Relaxed surfaces of Ni3Ga3Ge4 (Im-3m)

Miller indices refer to the conventional cell with roughly a = 8.4 Å. A slab's termination, or an adsorbate's site, needn't be the most stable one. Unless it was free, the lattice is the bulk crystal's, which may come from another functional.

A (111) slab (30 Ga, 40 Ge and 30 Ni atoms), relaxed in r2SCAN:
100
Lattice="11.8939 0 0 5.947 10.3004 0 0 0 26.0674" pbc="T T F"
Ge 0 0 7.028
Ge 11.894 4.724 7.758
Ge 10.038 7.939 7.758
Ge 13.75 7.939 7.758
Ni 2.056 1.187 8.001
Ni 9.838 1.187 8.001
Ni 5.947 7.927 8.001
Ga 4.373 0.666 8.137
Ga 7.521 0.666 8.137
Ga 2.763 3.454 8.137
Ga 9.131 3.454 8.137
Ga 4.337 6.181 8.137
Ga 7.557 6.181 8.137
Ge 11.894 2.265 8.515
Ge 7.908 9.168 8.515
Ge 15.88 9.168 8.515
Ni 9.881 5.705 8.695
Ni 13.907 5.705 8.695
Ni 11.894 9.192 8.695
Ge 5.947 3.433 9.074
Ge 11.894 6.867 9.376
Ni 5.947 1.052 10.173
Ni 3.885 4.624 10.173
Ni 8.009 4.624 10.173
Ge 1.958 1.13 10.326
Ge 9.936 1.13 10.326
Ge 5.947 8.04 10.326
Ga 10.444 4.284 10.58
Ga 13.344 4.284 10.58
Ga 8.932 6.902 10.58
Ga 14.856 6.902 10.58
Ga 10.382 9.414 10.58
Ga 13.406 9.414 10.58
Ge 4.062 2.345 10.927
Ge 7.832 2.345 10.927
Ge 5.947 5.61 10.927
Ni 11.894 2.344 11.1
Ni 7.977 9.129 11.1
Ni 15.811 9.129 11.1
Ge 0 0 11.812
Ge 11.894 6.867 11.852
Ge 5.947 1.172 12.609
Ni 11.894 4.54 12.596
Ge 3.988 4.564 12.609
Ge 7.906 4.564 12.609
Ni 9.878 8.031 12.596
Ni 13.91 8.031 12.596
Ga 3.017 0 13.034
Ga 8.877 0 13.034
Ga 1.508 2.613 13.034
Ga 10.385 2.613 13.034
Ga 4.438 7.688 13.034
Ga 7.455 7.688 13.034
Ni 3.931 2.27 13.472
Ni 7.963 2.27 13.472
Ge 9.935 5.736 13.458
Ge 13.853 5.736 13.458
Ni 5.947 5.761 13.472
Ge 11.894 9.129 13.458
Ge 5.947 3.433 14.215
Ge 0 0 14.256
Ni 2.03 1.172 14.967
Ni 9.864 1.172 14.967
Ni 5.947 7.957 14.967
Ge 11.894 4.691 15.141
Ge 10.009 7.955 15.141
Ge 13.778 7.955 15.141
Ga 4.435 0.886 15.487
Ga 7.459 0.886 15.487
Ga 2.985 3.398 15.487
Ga 8.909 3.398 15.487
Ga 4.497 6.016 15.487
Ga 7.397 6.016 15.487
Ge 11.894 2.261 15.742
Ge 7.905 9.17 15.742
Ge 15.883 9.17 15.742
Ni 9.832 5.676 15.895
Ni 13.956 5.676 15.895
Ni 11.894 9.248 15.895
Ge 5.947 3.433 16.691
Ge 11.894 6.867 16.993
Ni 5.947 1.109 17.372
Ni 3.934 4.596 17.372
Ni 7.96 4.596 17.372
Ge 1.961 1.132 17.553
Ge 9.933 1.132 17.553
Ge 5.947 8.036 17.553
Ga 10.284 4.12 17.93
Ga 13.504 4.12 17.93
Ga 8.71 6.846 17.93
Ga 15.078 6.846 17.93
Ga 10.32 9.635 17.93
Ga 13.468 9.635 17.93
Ni 11.894 2.374 18.067
Ni 8.003 9.114 18.067
Ni 15.785 9.114 18.067
Ge 4.091 2.362 18.31
Ge 7.803 2.362 18.31
Ge 5.947 5.577 18.31
Ge 0 0 19.039

A (111) slab (30 Ga, 40 Ge and 30 Ni atoms), relaxed in r2SCAN with the first 34 atoms held:
100
Lattice="11.8939 0 0 5.947 10.3004 0 0 0 25.3753" pbc="T T F"
Ge 5.947 3.433 11.102
Ge 11.894 6.867 11.05
Ni 5.947 1.089 11.846
Ni 3.916 4.606 11.846
Ni 7.978 4.606 11.846
Ge 1.961 1.132 11.877
Ge 9.933 1.132 11.877
Ge 5.947 8.036 11.877
Ga 10.407 4.292 12.29
Ga 13.381 4.292 12.29
Ga 8.92 6.867 12.29
Ga 14.867 6.867 12.29
Ga 10.407 9.442 12.29
Ga 13.381 9.442 12.29
Ge 3.986 2.301 12.703
Ge 7.908 2.301 12.703
Ni 11.894 2.345 12.734
Ge 5.947 5.698 12.703
Ni 7.978 9.128 12.734
Ni 15.81 9.128 12.734
Ge 0 0 13.478
Ge 11.894 6.867 13.53
Ge 5.947 1.169 14.304
Ni 11.894 4.522 14.274
Ge 3.986 4.566 14.304
Ge 7.908 4.566 14.304
Ni 9.863 8.039 14.274
Ni 13.925 8.039 14.274
Ga 2.973 0 14.718
Ga 8.92 0 14.718
Ga 1.487 2.575 14.718
Ga 10.407 2.575 14.718
Ga 4.46 7.725 14.718
Ga 7.434 7.725 14.718
Ge 5.947 1.191 7.199
Ge 4.005 4.555 7.199
Ge 7.889 4.555 7.199
Ni 11.894 4.345 7.273
Ni 9.71 8.128 7.273
Ni 14.078 8.128 7.273
Ga 3.082 0.075 7.399
Ga 8.812 0.075 7.399
Ga 1.606 2.631 7.399
Ga 10.288 2.631 7.399
Ga 4.471 7.594 7.399
Ga 7.423 7.594 7.399
Ge 10.102 5.833 7.602
Ge 13.685 5.833 7.602
Ge 11.894 8.936 7.602
Ni 3.938 2.274 7.972
Ni 7.955 2.274 7.972
Ni 5.947 5.753 7.972
Ge 0 0 8.288
Ge 5.947 3.433 8.64
Ni 2.056 1.187 9.459
Ni 9.838 1.187 9.459
Ni 5.947 7.926 9.459
Ge 11.894 4.622 9.552
Ge 9.95 7.989 9.552
Ge 13.838 7.989 9.552
Ga 4.492 0.819 9.827
Ga 7.402 0.819 9.827
Ga 2.956 3.481 9.827
Ga 8.938 3.481 9.827
Ga 4.411 6 9.827
Ga 7.483 6 9.827
Ge 11.894 2.181 10.185
Ge 7.835 9.21 10.185
Ge 15.952 9.21 10.185
Ni 9.874 5.701 10.314
Ni 13.914 5.701 10.314
Ni 11.894 9.2 10.314
Ni 3.903 2.254 15.078
Ni 7.991 2.254 15.078
Ge 9.958 5.749 15.081
Ge 13.83 5.749 15.081
Ni 5.947 5.793 15.078
Ge 11.894 9.102 15.081
Ge 0 0 15.932
Ge 5.947 3.433 15.86
Ni 2.041 1.178 16.624
Ni 9.853 1.178 16.624
Ni 5.947 7.943 16.624
Ge 11.894 4.626 16.891
Ge 9.953 7.988 16.891
Ge 13.835 7.988 16.891
Ga 4.438 0.915 17.304
Ga 7.455 0.915 17.304
Ga 3.012 3.386 17.304
Ga 8.882 3.386 17.304
Ga 4.52 5.999 17.304
Ga 7.374 5.999 17.304
Ni 9.795 5.655 17.374
Ni 13.993 5.655 17.374
Ni 11.894 9.291 17.374
Ge 11.894 2.15 17.472
Ge 7.809 9.226 17.472
Ge 15.979 9.226 17.472
Ge 5.947 3.433 18.321
Ge 11.894 6.867 18.374

A (211) slab (18 Ga, 24 Ge and 18 Ni atoms), relaxed in r2SCAN:
60
Lattice="7.2835 0 0 0 11.8939 0 0 0 24.2804" pbc="T T F"
Ga 0.895 2.466 7.161
Ge 2.495 11.826 7.189
Ga 3.766 4.322 7.937
Ga 3.712 7.467 7.943
Ge 5.577 10.023 7.934
Ge 0.726 5.937 7.989
Ge 5.651 1.831 8.058
Ni 3.222 1.938 8.298
Ni 5.525 5.923 8.319
Ni 3.211 9.83 8.297
Ga 0.907 10.252 8.837
Ni 1.68 3.797 9.229
Ge 6.508 3.962 9.218
Ge 6.486 7.924 9.211
Ni 1.673 7.959 9.267
Ge 4.104 11.818 9.298
Ni 6.492 11.87 9.429
Ga 1.258 1.252 9.596
Ge 2.343 5.884 10.269
Ga 3.654 2.925 10.459
Ga 3.631 8.96 10.456
Ge 4.846 5.953 10.566
Ga 6.156 10.335 11.249
Ga 6.049 1.505 11.266
Ge 0.79 3.945 11.487
Ge 0.82 7.897 11.511
Ni 5.654 3.917 11.592
Ni 5.635 7.979 11.603
Ge 3.138 11.878 11.588
Ni 0.725 0.053 11.657
Ni 1.702 5.894 12.624
Ni 4.058 2.03 12.688
Ge 6.573 5.963 12.692
Ni 4.076 9.862 12.677
Ge 1.638 2.002 12.794
Ge 1.608 9.944 12.769
Ga 3.662 4.442 13.015
Ga 3.556 7.506 13.032
Ge 4.865 11.888 13.714
Ga 6.057 3.022 13.822
Ga 6.08 8.88 13.824
Ge 0.085 0.063 14.011
Ga 1.169 4.695 14.685
Ni 3.219 5.971 14.851
Ge 5.608 6.023 14.983
Ni 0.755 9.882 15.014
Ge 3.203 1.985 15.063
Ni 0.748 2.15 15.051
Ge 3.225 9.917 15.07
Ga 1.521 7.589 15.444
Ni 4.186 0.024 15.961
Ni 6.489 4.009 15.983
Ni 6.501 8.011 15.983
Ge 4.061 4.116 16.222
Ge 1.702 0.009 16.291
Ga 5.946 1.625 16.343
Ge 4.134 7.818 16.346
Ga 6 10.374 16.337
Ga 1.533 3.481 17.119
Ge 7.217 6.015 17.091

A (110) slab (12 Ga, 16 Ge and 12 Ni atoms), relaxed in r2SCAN with the first 16 atoms held:
40
Lattice="7.2835 0 0 -2.4278 6.867 0 0 0 24.3872" pbc="T T F"
Ga 6.07 0.858 9.963
Ga -1.214 6.009 9.963
Ni 0.77 1.089 11.45
Ge 3.228 1.169 11.45
Ge 0.026 3.433 11.45
Ge 4.83 3.433 11.45
Ge 1.627 5.698 11.45
Ni 4.086 5.778 11.45
Ga 6.07 0.858 12.937
Ga -1.214 6.009 12.937
Ge 1.627 2.301 13.411
Ge 3.228 4.566 13.411
Ni 4.086 2.261 13.481
Ni 0.77 4.606 13.481
Ga 3.642 0 14.424
Ga -1.214 3.433 14.424
Ga 3.599 2.605 6.991
Ga 1.256 4.262 6.991
Ge 0.754 1.066 7.317
Ge 4.102 5.801 7.317
Ni 5.635 1.166 7.673
Ni -0.779 5.701 7.673
Ga 3.642 0 8.307
Ga -1.214 3.433 8.307
Ge 1.629 2.304 9.397
Ge 3.227 4.563 9.397
Ni 4.1 2.251 9.49
Ni 0.756 4.616 9.49
Ni 5.642 1.161 15.314
Ni -0.787 5.706 15.314
Ge 0.784 1.109 15.389
Ge 4.072 5.758 15.389
Ga 3.794 2.467 16.087
Ga 1.062 4.4 16.087
Ni 1.661 2.349 17.146
Ni 3.194 4.518 17.146
Ge 2.291 0.061 17.441
Ge -0.706 2.181 17.441
Ge 5.562 4.686 17.441
Ge 2.564 6.806 17.441

A (321) slab (30 Ga, 40 Ge and 30 Ni atoms), relaxed in r2SCAN:
100
Lattice="7.2835 0 0 -2.4278 18.1683 0 0 0 24.5061" pbc="T T F"
Ge 0.783 1.61 6.937
Ga 3.681 8.511 7.002
Ge -0.923 13.766 7.017
Ni 5.735 1.813 7.32
Ga 6.186 4.176 7.319
Ni 1.476 13.948 7.28
Ge 3.222 5.69 7.632
Ge 4.145 17.762 7.567
Ge 4.922 11.52 7.677
Ge 2.275 11.759 7.702
Ga 3.518 1.112 7.794
Ga 0.958 16.174 7.77
Ga 6.215 7.161 7.882
Ni 0.73 5.623 7.987
Ga 3.687 14.52 7.998
Ni -0.756 17.81 8.015
Ge 0.741 9.692 8.221
Ge 1.716 3.509 8.437
Ni 4.161 3.429 8.542
Ni 5.616 9.415 8.589
Ge 1.712 7.451 9.163
Ga -1.47 15.903 9.237
Ni -1.75 13.432 9.335
Ge 0.64 13.362 9.321
Ni 4.15 7.41 9.35
Ga 6.126 2.225 9.525
Ga 3.548 9.752 9.857
Ge 3.21 17.302 9.914
Ga 1.264 0.718 10.021
Ge 4.803 5.206 9.996
Ge -0.853 11.19 9.953
Ni 0.736 17.296 10.022
Ni 1.593 11.253 10.085
Ge 0.034 5.138 10.167
Ga 3.55 12.648 10.399
Ga 6.091 8.109 10.611
Ge 3.255 3.051 10.737
Ni 4.041 15.095 10.723
Ge 1.621 15.184 10.756
Ni 0.825 2.971 10.871
Ge 4.089 0.813 11.506
Ni 6.54 0.91 11.513
Ge 3.237 6.89 11.505
Ni 0.808 6.975 11.527
Ga 1.184 9.393 11.615
Ga -1.259 13.999 11.656
Ni 3.149 10.84 12.152
Ge 5.573 10.809 12.232
Ga 1.187 12.355 12.236
Ge 4.812 16.872 12.191
Ga 6.097 3.218 12.27
Ge 1.711 4.764 12.274
Ge 0.043 16.869 12.315
Ni 4.135 4.733 12.354
Ga 1.259 1.574 12.85
Ga 6.1 6.18 12.891
Ni -0.808 8.598 12.979
Ge 4.046 8.683 13.001
Ni 0.744 14.663 12.993
Ge 3.194 14.76 13
Ni -0.825 12.602 13.635
Ge 5.663 0.389 13.75
Ni 3.243 0.478 13.783
Ge 4.028 12.522 13.77
Ga 1.193 7.463 13.895
Ga 3.734 2.925 14.107
Ge -0.034 10.434 14.339
Ni 5.691 4.32 14.421
Ge 2.48 10.367 14.51
Ga -1.264 14.855 14.486
Ni 4.12 16.445 14.484
Ge 0.853 4.383 14.553
Ga 3.736 5.821 14.649
Ge 1.645 16.439 14.592
Ga 1.157 13.348 14.981
Ni 1.75 2.14 15.171
Ge 6.644 2.21 15.185
Ni 3.133 8.163 15.156
Ge 5.571 8.122 15.343
Ga -0.958 17.839 15.269
Ni 1.668 6.158 15.917
Ni 3.123 12.144 15.964
Ge 5.567 12.064 16.069
Ge -0.741 5.881 16.285
Ga 3.596 1.052 16.508
Ni -0.73 9.95 16.52
Ni -1.672 15.932 16.491
Ga 1.069 8.412 16.624
Ga 3.766 14.461 16.712
Ga 3.898 17.567 16.736
Ge 5.009 3.814 16.804
Ge 2.362 4.052 16.829
Ge 4.061 9.883 16.874
Ge 0.711 15.98 16.939
Ni 5.808 1.625 17.226
Ga 1.098 11.397 17.187
Ni 1.548 13.76 17.186
Ge 0.923 1.807 17.489
Ga 3.602 7.062 17.504
Ge -0.783 13.962 17.569
